Relaxed structures from a DFT study of CCHCHC adsorbed on Rh(111) precovered with 4.0 N per nm²

They can include metastable forms and reference structures, such as a clean host or a free molecule. Learned potentials proposed many of the starting structures, and made any amorphous part.

A slab (C4H2N4Rh64), relaxed in rev-vdW-DF2 with the first 32 atoms held:
74
Lattice="10.7803 0 0 -5.3901 9.336 0 0 0 22.5" pbc="T T F"
Rh 0 1.556 6
Rh 2.695 1.556 6
Rh 5.39 1.556 6
Rh 8.085 1.556 6
Rh -1.347 3.89 6
Rh 1.347 3.89 6
Rh 4.043 3.89 6
Rh 6.738 3.89 6
Rh -2.695 6.224 6
Rh 0 6.224 6
Rh 2.695 6.224 6
Rh 5.39 6.224 6
Rh -4.043 8.558 6
Rh -1.348 8.558 6
Rh 1.348 8.558 6
Rh 4.043 8.558 6
Rh 1.347 0.778 8.2
Rh 4.043 0.778 8.2
Rh 6.738 0.778 8.2
Rh 9.433 0.778 8.2
Rh 0 3.112 8.2
Rh 2.695 3.112 8.2
Rh 5.39 3.112 8.2
Rh 8.085 3.112 8.2
Rh -1.347 5.446 8.2
Rh 1.347 5.446 8.2
Rh 4.043 5.446 8.2
Rh 6.738 5.446 8.2
Rh -2.695 7.78 8.2
Rh 0 7.78 8.2
Rh 2.695 7.78 8.2
Rh 5.39 7.78 8.2
Rh 2.697 0.008 10.34
Rh 5.388 0.006 10.335
Rh -1.349 2.341 10.333
Rh -0.006 4.66 10.34
Rh 5.387 4.663 10.343
Rh 4.043 7.01 10.332
Rh 8.092 0 10.396
Rh 10.772 0 10.383
Rh 1.327 2.329 10.382
Rh 4.037 2.326 10.405
Rh 6.744 2.344 10.396
Rh -2.691 4.663 10.392
Rh 2.689 4.667 10.375
Rh -4.019 7.009 10.357
Rh -1.352 7.005 10.398
Rh 1.35 6.991 10.388
Rh -2.703 6.224 12.52
Rh -0.045 1.52 12.609
Rh 8.047 1.53 12.604
Rh 2.636 1.596 12.631
Rh 5.408 1.584 12.623
Rh 1.352 3.893 12.614
Rh 3.977 3.855 12.63
Rh 2.681 6.2 12.597
Rh 5.443 6.244 12.588
Rh -0.009 6.255 12.604
Rh 1.361 8.537 12.617
Rh -4.082 8.552 12.611
Rh 6.693 3.906 12.659
Rh 4.03 8.514 12.667
Rh -1.365 8.557 12.735
Rh -1.387 3.893 12.753
N 2.546 0.064 13.727
N 5.497 0.06 13.721
N 9.382 2.199 13.731
N 0.078 4.751 13.718
C 4.073 6.958 13.849
C 5.373 4.7 13.856
C 4.271 4.73 14.758
C 3.544 5.996 14.754
H 4.09 3.967 15.52
H 2.778 6.222 15.502

A slab (C4H2N4Rh64), relaxed in rev-vdW-DF2 with the first 32 atoms held:
74
Lattice="10.7803 0 0 -5.3901 9.336 0 0 0 22.5" pbc="T T F"
Rh 0 1.556 6
Rh 2.695 1.556 6
Rh 5.39 1.556 6
Rh 8.085 1.556 6
Rh -1.347 3.89 6
Rh 1.347 3.89 6
Rh 4.043 3.89 6
Rh 6.738 3.89 6
Rh -2.695 6.224 6
Rh 0 6.224 6
Rh 2.695 6.224 6
Rh 5.39 6.224 6
Rh -4.043 8.558 6
Rh -1.348 8.558 6
Rh 1.348 8.558 6
Rh 4.043 8.558 6
Rh 1.347 0.778 8.2
Rh 4.043 0.778 8.2
Rh 6.738 0.778 8.2
Rh 9.433 0.778 8.2
Rh 0 3.112 8.2
Rh 2.695 3.112 8.2
Rh 5.39 3.112 8.2
Rh 8.085 3.112 8.2
Rh -1.347 5.446 8.2
Rh 1.347 5.446 8.2
Rh 4.043 5.446 8.2
Rh 6.738 5.446 8.2
Rh -2.695 7.78 8.2
Rh 0 7.78 8.2
Rh 2.695 7.78 8.2
Rh 5.39 7.78 8.2
Rh 8.085 0.004 10.347
Rh 4.051 2.344 10.334
Rh 5.396 4.655 10.343
Rh 1.346 7.003 10.335
Rh 2.703 0 10.359
Rh 5.373 0.017 10.351
Rh 1.345 2.345 10.357
Rh 6.729 2.332 10.386
Rh 9.421 2.321 10.382
Rh 0.001 4.673 10.374
Rh 2.708 4.672 10.406
Rh 8.08 4.66 10.375
Rh -4.032 6.986 10.363
Rh -1.336 6.997 10.356
Rh 4.047 6.989 10.371
Rh 5.379 9.328 10.388
Rh 2.649 1.522 12.578
Rh 5.376 1.511 12.6
Rh 6.834 3.886 12.623
Rh -2.626 6.216 12.649
Rh 2.726 6.212 12.592
Rh 5.415 6.253 12.575
Rh -1.382 8.529 12.648
Rh 4.102 8.535 12.618
Rh 1.293 8.576 12.563
Rh 0.01 1.542 12.669
Rh 8.055 1.533 12.665
Rh -1.353 3.89 12.67
Rh 1.318 3.888 12.657
Rh 4.044 3.877 12.719
Rh 0.041 6.226 12.655
Rh -4.052 8.559 12.681
N 3.982 2.183 13.686
N 5.508 4.748 13.671
N 0 3.103 13.777
C 1.353 7.04 13.833
N -2.703 7.76 13.781
C 2.657 9.297 13.83
C 2.449 7.068 14.742
C 3.172 8.335 14.747
H 2.641 6.295 15.492
H 3.919 8.566 15.512

A slab (C4H2N4Rh64), relaxed in rev-vdW-DF2 with the first 32 atoms held:
74
Lattice="10.7803 0 0 -5.3901 9.336 0 0 0 22.5" pbc="T T F"
Rh 0 1.556 6
Rh 2.695 1.556 6
Rh 5.39 1.556 6
Rh 8.085 1.556 6
Rh -1.347 3.89 6
Rh 1.347 3.89 6
Rh 4.043 3.89 6
Rh 6.738 3.89 6
Rh -2.695 6.224 6
Rh 0 6.224 6
Rh 2.695 6.224 6
Rh 5.39 6.224 6
Rh -4.043 8.558 6
Rh -1.348 8.558 6
Rh 1.348 8.558 6
Rh 4.043 8.558 6
Rh 1.347 0.778 8.2
Rh 4.043 0.778 8.2
Rh 6.738 0.778 8.2
Rh 9.433 0.778 8.2
Rh 0 3.112 8.2
Rh 2.695 3.112 8.2
Rh 5.39 3.112 8.2
Rh 8.085 3.112 8.2
Rh -1.347 5.446 8.2
Rh 1.347 5.446 8.2
Rh 4.043 5.446 8.2
Rh 6.738 5.446 8.2
Rh -2.695 7.78 8.2
Rh 0 7.78 8.2
Rh 2.695 7.78 8.2
Rh 5.39 7.78 8.2
Rh 1.341 2.348 10.347
Rh 4.053 2.349 10.344
Rh 2.697 4.661 10.327
Rh 8.081 4.663 10.348
Rh 6.736 6.996 10.347
Rh -2.701 9.321 10.347
Rh 2.694 9.332 10.321
Rh 5.391 0.009 10.374
Rh 10.77 0.007 10.392
Rh 6.752 2.319 10.389
Rh 9.426 2.322 10.395
Rh -0.005 4.679 10.387
Rh 5.403 4.671 10.384
Rh -1.365 6.99 10.382
Rh 1.352 6.998 10.377
Rh 4.043 6.997 10.381
Rh -0.026 6.274 12.536
Rh 2.705 1.515 12.559
Rh 8.086 1.552 12.614
Rh -1.29 3.837 12.617
Rh 6.706 3.809 12.63
Rh 1.322 3.888 12.623
Rh 4.067 3.891 12.619
Rh 2.689 6.233 12.608
Rh 5.374 6.238 12.607
Rh 1.317 8.517 12.636
Rh 4.022 8.547 12.604
Rh -1.286 8.555 12.637
Rh 0.06 1.593 12.695
Rh 5.329 1.582 12.677
Rh -2.686 6.232 12.725
Rh -4.079 8.591 12.693
N 8.105 4.513 13.681
N 2.69 4.676 13.674
N 2.671 9.317 13.681
N 6.628 7.001 13.754
C 4 0.784 13.914
C 1.419 0.893 13.945
C 2.024 0.712 15.233
C 3.409 0.651 15.215
H 4.007 0.46 16.11
H 1.432 0.564 16.141

A slab (C4H2N4Rh64), relaxed in rev-vdW-DF2 with the first 32 atoms held:
74
Lattice="10.7803 0 0 -5.3901 9.336 0 0 0 22.5" pbc="T T F"
Rh 0 1.556 6
Rh 2.695 1.556 6
Rh 5.39 1.556 6
Rh 8.085 1.556 6
Rh -1.347 3.89 6
Rh 1.347 3.89 6
Rh 4.043 3.89 6
Rh 6.738 3.89 6
Rh -2.695 6.224 6
Rh 0 6.224 6
Rh 2.695 6.224 6
Rh 5.39 6.224 6
Rh -4.043 8.558 6
Rh -1.348 8.558 6
Rh 1.348 8.558 6
Rh 4.043 8.558 6
Rh 1.347 0.778 8.2
Rh 4.043 0.778 8.2
Rh 6.738 0.778 8.2
Rh 9.433 0.778 8.2
Rh 0 3.112 8.2
Rh 2.695 3.112 8.2
Rh 5.39 3.112 8.2
Rh 8.085 3.112 8.2
Rh -1.347 5.446 8.2
Rh 1.347 5.446 8.2
Rh 4.043 5.446 8.2
Rh 6.738 5.446 8.2
Rh -2.695 7.78 8.2
Rh 0 7.78 8.2
Rh 2.695 7.78 8.2
Rh 5.39 7.78 8.2
Rh 9.425 2.331 10.319
Rh 5.393 4.669 10.341
Rh 4.04 7.006 10.341
Rh -2.691 9.332 10.348
Rh -0.001 9.334 10.35
Rh 8.098 -0.001 10.399
Rh 1.334 2.329 10.373
Rh 4.041 2.325 10.395
Rh 6.745 2.341 10.394
Rh -0.007 4.66 10.374
Rh 2.696 4.671 10.359
Rh 8.082 4.66 10.38
Rh -4.014 7.018 10.374
Rh -1.349 7.012 10.351
Rh 1.338 7.006 10.391
Rh 5.38 9.333 10.386
Rh 1.353 3.9 12.536
Rh -0.014 1.541 12.612
Rh 8.069 1.547 12.617
Rh 2.644 1.609 12.622
Rh 5.409 1.602 12.614
Rh -1.367 3.888 12.613
Rh 3.971 3.867 12.618
Rh -2.708 6.169 12.607
Rh 0.013 6.16 12.621
Rh 2.638 6.185 12.617
Rh 5.42 6.25 12.584
Rh -4.087 8.575 12.617
Rh 1.38 8.565 12.62
Rh 6.685 3.912 12.668
Rh 4.03 8.511 12.672
Rh -1.346 8.553 12.831
N 5.574 0.127 13.748
N 9.421 2.33 13.687
N -1.356 6.778 13.748
N 2.494 0.125 13.751
C 5.351 4.708 13.85
C 4.053 6.962 13.857
C 4.252 4.729 14.755
C 3.523 5.996 14.759
H 4.077 3.965 15.518
H 2.776 6.225 15.524
